Relaxed structures: P4/nmm Bi2OS2(001) on Fdd2 PtF4(010)

5 cells of Bi2OS2(001) on 3 of PtF4(010), with [110] along [001]; the film is strained by −0.8% and −1.0% in the plane and +0.9% along its normal. The learned potential PET-MAD placed the film on the substrate, for up to three pairs of terminations. DFT then relaxed up to 6 Å on each side of the interface, with the rest of the substrate held and the rest of the film rigid, and the same atoms of each slab alone.

The interface (40 Bi, 96 F, 20 O, 24 Pt and 40 S atoms), relaxed in r2SCAN+rVV10:
220
Lattice="-2.8441 4.7468 0 -10.4616 -9.4936 0 0 0 60.48" pbc="T T F"
F -8.916 -4.645 7.034
F -6.377 0.102 7.034
F -0.994 0.102 7.034
F -11.729 -4.642 7.726
F -6.346 -4.642 7.726
F -3.807 0.105 7.726
Pt -10.499 -9.12 8.623
Pt -7.96 -4.373 8.623
Pt -5.421 0.374 8.623
F -8.193 -6.143 9.167
F -5.654 -1.396 9.167
F -3.114 3.351 9.167
F -9.724 -3.901 9.509
F -4.341 -3.901 9.509
F -1.802 0.845 9.509
F -10.935 -6.331 10.158
F -8.396 -1.584 10.158
F -3.012 -1.585 10.158
F -12.355 -3.938 10.317
F -6.972 -3.938 10.317
F -4.433 0.809 10.317
Pt -10.639 -4.694 11.055
Pt -5.255 -4.694 11.055
Pt -2.716 0.053 11.055
F -9.008 -5.293 11.781
F -6.468 -0.546 11.781
F -1.085 -0.546 11.781
F -10.405 -2.874 11.917
F -5.021 -2.874 11.917
F -2.482 1.872 11.917
F -11.66 -5.269 12.636
F -6.277 -5.269 12.636
F -3.738 -0.523 12.636
F -10.291 -7.63 12.683
F -7.752 -2.883 12.683
F -5.212 1.864 12.683
Pt -9.36 -2.348 13.492
Pt -3.976 -2.348 13.492
Pt -1.437 2.399 13.492
F -8.251 -6.418 14.305
F -9.681 -4.027 14.295
F -5.712 -1.671 14.305
F -7.142 0.72 14.295
F -1.758 0.72 14.295
F -3.173 3.076 14.305
F -10.943 -6.418 15.078
F -12.373 -4.027 15.088
F -6.989 -4.027 15.088
F -8.403 -1.671 15.078
F -3.02 -1.671 15.078
F -4.45 0.72 15.088
Pt -9.207 -7.095 15.891
Pt -6.668 -2.348 15.891
Pt -4.129 2.399 15.891
F -8.986 -5.245 16.704
F -10.419 -2.857 16.694
F -5.036 -2.857 16.694
F -6.446 -0.499 16.704
F -1.063 -0.499 16.704
F -2.497 1.89 16.694
F -10.255 -7.619 17.477
F -11.689 -5.23 17.487
F -6.306 -5.23 17.487
F -7.716 -2.872 17.477
F -3.766 -0.483 17.487
F -5.177 1.875 17.477
Pt -7.937 -4.722 18.29
Pt -5.398 0.025 18.29
Pt -0.015 0.025 18.29
F -8.259 -6.401 19.093
F -9.673 -4.045 19.103
F -5.72 -1.654 19.093
F -7.134 0.702 19.103
F -1.751 0.702 19.103
F -3.18 3.093 19.093
F -10.95 -6.401 19.886
F -12.365 -4.045 19.876
F -6.981 -4.045 19.876
F -8.411 -1.654 19.886
F -3.028 -1.654 19.886
F -4.442 0.702 19.876
Pt -10.629 -4.722 20.689
Pt -5.246 -4.722 20.689
Pt -2.707 0.025 20.689
F -9.032 -5.257 21.515
F -10.379 -2.901 21.531
F -4.999 -2.896 21.526
F -6.492 -0.509 21.513
F -1.107 -0.508 21.514
F -2.463 1.855 21.515
F -11.629 -5.287 22.3
F -6.243 -5.305 22.294
F -3.7 -0.545 22.302
F -10.28 -7.777 22.529
F -7.746 -3.057 22.548
F -5.215 1.7 22.568
Pt -9.383 -2.371 23.176
Pt -4.013 -2.356 23.175
Pt -1.461 2.385 23.156
F -8.349 -6.444 23.742
F -5.835 -1.685 23.711
F -3.281 3.03 23.72
F -9.947 -4.116 24.041
F -4.613 -4.103 24.006
F -2.02 0.632 23.997
F -11 -6.557 24.861
F -8.464 -1.807 24.872
F -3.092 -1.783 24.878
Pt -6.744 -0.772 25.221
Pt -1.339 -0.789 25.225
Pt -9.276 -5.556 25.258
F -13.065 -4.568 25.598
F -5.19 0.218 25.644
F -7.715 -4.594 25.756
F -8.722 -6.971 26.425
F -6.146 -2.116 26.441
F -3.666 2.58 26.447
F -10.261 -4.682 26.638
F -7.651 0.119 26.64
F -2.276 0.083 26.641
S -8.691 -2.171 28.604
Bi -7.276 -4.503 28.771
Bi -1.574 2.163 28.836
Bi -11.075 -3.503 28.861
Bi -2.502 -1.649 28.855
Bi -6.327 -0.724 28.912
S -2.954 4.49 29.038
S -3.937 0.721 29.058
S -4.898 -3.069 29.16
S -9.615 -5.957 29.308
S -7.25 -4.515 31.323
S -11.027 -3.574 31.408
S -2.503 -1.662 31.395
S -6.335 -0.729 31.439
S -1.559 2.11 31.367
Bi -9.637 -5.945 32.712
Bi -4.883 -3.096 32.712
Bi -8.682 -2.147 32.712
Bi -3.929 0.701 32.712
Bi -2.974 4.498 32.712
O -10.113 -7.844 33.98
O -7.736 -6.421 33.98
O -11.535 -5.472 33.98
O -9.159 -4.047 33.98
O -6.782 -2.623 33.98
O -4.405 -1.199 33.98
O -8.204 -0.249 33.98
O -2.028 0.225 33.98
O -5.827 1.174 33.98
O -3.45 2.599 33.98
Bi -7.259 -4.523 35.248
Bi -11.057 -3.574 35.248
Bi -2.505 -1.675 35.248
Bi -6.304 -0.726 35.248
Bi -1.551 2.122 35.248
S -9.636 -5.945 36.62
S -4.882 -3.097 36.62
S -8.681 -2.147 36.62
S -3.928 0.701 36.62
S -2.973 4.498 36.62
Bi -9.636 -5.945 39.127
Bi -4.882 -3.097 39.127
Bi -8.681 -2.148 39.127
Bi -3.928 0.7 39.127
Bi -2.973 4.498 39.127
S -7.26 -4.523 39.525
S -11.058 -3.574 39.525
S -2.506 -1.675 39.525
S -6.305 -0.726 39.525
S -1.552 2.122 39.525
S -9.635 -5.946 42.486
S -4.882 -3.098 42.486
S -8.681 -2.148 42.486
S -3.927 0.7 42.486
S -2.973 4.497 42.486
Bi -7.258 -4.52 42.884
Bi -11.056 -3.571 42.884
Bi -2.504 -1.672 42.884
Bi -6.303 -0.723 42.884
Bi -1.549 2.126 42.884
S -7.258 -4.522 45.391
S -11.057 -3.572 45.391
S -2.505 -1.674 45.391
S -6.303 -0.724 45.391
S -1.55 2.124 45.391
Bi -9.637 -5.945 46.76
Bi -4.883 -3.096 46.76
Bi -8.682 -2.147 46.76
Bi -3.929 0.701 46.76
Bi -2.974 4.498 46.76
O -10.113 -7.844 48.028
O -7.736 -6.421 48.029
O -11.535 -5.472 48.029
O -9.159 -4.047 48.028
O -6.782 -2.623 48.029
O -4.405 -1.199 48.028
O -8.204 -0.249 48.028
O -2.028 0.225 48.029
O -5.827 1.174 48.029
O -3.45 2.599 48.028
Bi -7.259 -4.523 49.297
Bi -11.057 -3.574 49.297
Bi -2.505 -1.675 49.297
Bi -6.304 -0.726 49.297
Bi -1.551 2.122 49.297
S -9.635 -5.941 50.648
S -4.882 -3.093 50.648
S -8.68 -2.144 50.648
S -3.927 0.704 50.648
S -2.972 4.502 50.648
Bi -9.643 -5.939 53.14
Bi -4.89 -3.091 53.14
Bi -8.688 -2.142 53.14
Bi -3.935 0.706 53.14
Bi -2.98 4.503 53.14
S -7.257 -4.519 53.528
S -11.056 -3.57 53.528
S -2.504 -1.671 53.528
S -6.303 -0.722 53.528
S -1.549 2.126 53.528

The strained slab of P4/nmm Bi2OS2(001) alone (40 Bi, 20 O and 40 S atoms), relaxed in r2SCAN+rVV10:
100
Lattice="-2.8441 4.7468 0 -10.4616 -9.4936 0 0 0 38.4" pbc="T T F"
S -9.631 -6.028 6.683
S -4.877 -3.18 6.683
S -8.676 -2.231 6.683
S -3.922 0.617 6.683
S -2.968 4.415 6.682
Bi -7.271 -4.6 7.062
Bi -11.07 -3.651 7.062
Bi -2.518 -1.752 7.062
Bi -6.317 -0.803 7.062
Bi -1.563 2.045 7.061
S -7.268 -4.602 9.55
S -11.066 -3.653 9.549
S -2.514 -1.754 9.55
S -6.313 -0.804 9.55
S -1.56 2.043 9.549
Bi -9.645 -6.027 10.907
Bi -4.892 -3.179 10.907
Bi -8.691 -2.23 10.907
Bi -3.937 0.619 10.907
Bi -2.983 4.416 10.907
O -10.122 -7.927 12.175
O -7.745 -6.503 12.175
O -11.543 -5.554 12.175
O -9.167 -4.129 12.175
O -6.79 -2.706 12.175
O -4.413 -1.281 12.175
O -8.212 -0.332 12.175
O -2.036 0.142 12.175
O -5.835 1.091 12.175
O -3.459 2.516 12.175
Bi -7.267 -4.606 13.443
Bi -11.066 -3.656 13.443
Bi -2.514 -1.758 13.443
Bi -6.312 -0.808 13.443
Bi -1.559 2.04 13.443
S -9.644 -6.027 14.815
S -4.891 -3.179 14.815
S -8.69 -2.23 14.815
S -3.936 0.618 14.815
S -2.981 4.416 14.815
Bi -9.644 -6.028 17.322
Bi -4.891 -3.18 17.322
Bi -8.689 -2.23 17.322
Bi -3.936 0.618 17.322
Bi -2.981 4.415 17.322
S -7.268 -4.606 17.72
S -11.067 -3.656 17.72
S -2.514 -1.758 17.72
S -6.313 -0.808 17.72
S -1.56 2.04 17.72
S -9.644 -6.028 20.681
S -4.89 -3.18 20.681
S -8.689 -2.231 20.681
S -3.936 0.617 20.681
S -2.981 4.415 20.681
Bi -7.266 -4.602 21.079
Bi -11.065 -3.653 21.079
Bi -2.513 -1.754 21.079
Bi -6.311 -0.805 21.079
Bi -1.558 2.043 21.079
S -7.266 -4.604 23.586
S -11.065 -3.655 23.586
S -2.513 -1.756 23.586
S -6.312 -0.807 23.586
S -1.558 2.041 23.586
Bi -9.645 -6.027 24.955
Bi -4.892 -3.179 24.955
Bi -8.691 -2.23 24.955
Bi -3.937 0.619 24.955
Bi -2.983 4.416 24.955
O -10.122 -7.927 26.223
O -7.745 -6.503 26.224
O -11.543 -5.554 26.224
O -9.167 -4.129 26.223
O -6.79 -2.706 26.224
O -4.413 -1.281 26.223
O -8.212 -0.332 26.223
O -2.036 0.142 26.224
O -5.835 1.091 26.224
O -3.459 2.516 26.223
Bi -7.267 -4.606 27.491
Bi -11.066 -3.656 27.491
Bi -2.514 -1.758 27.491
Bi -6.312 -0.808 27.491
Bi -1.559 2.04 27.491
S -9.643 -6.024 28.843
S -4.89 -3.175 28.843
S -8.689 -2.226 28.843
S -3.935 0.622 28.843
S -2.981 4.42 28.843
Bi -9.652 -6.022 31.334
Bi -4.898 -3.174 31.334
Bi -8.697 -2.224 31.334
Bi -3.943 0.624 31.334
Bi -2.989 4.421 31.334
S -7.266 -4.602 31.723
S -11.065 -3.652 31.723
S -2.512 -1.754 31.723
S -6.311 -0.804 31.723
S -1.558 2.044 31.723
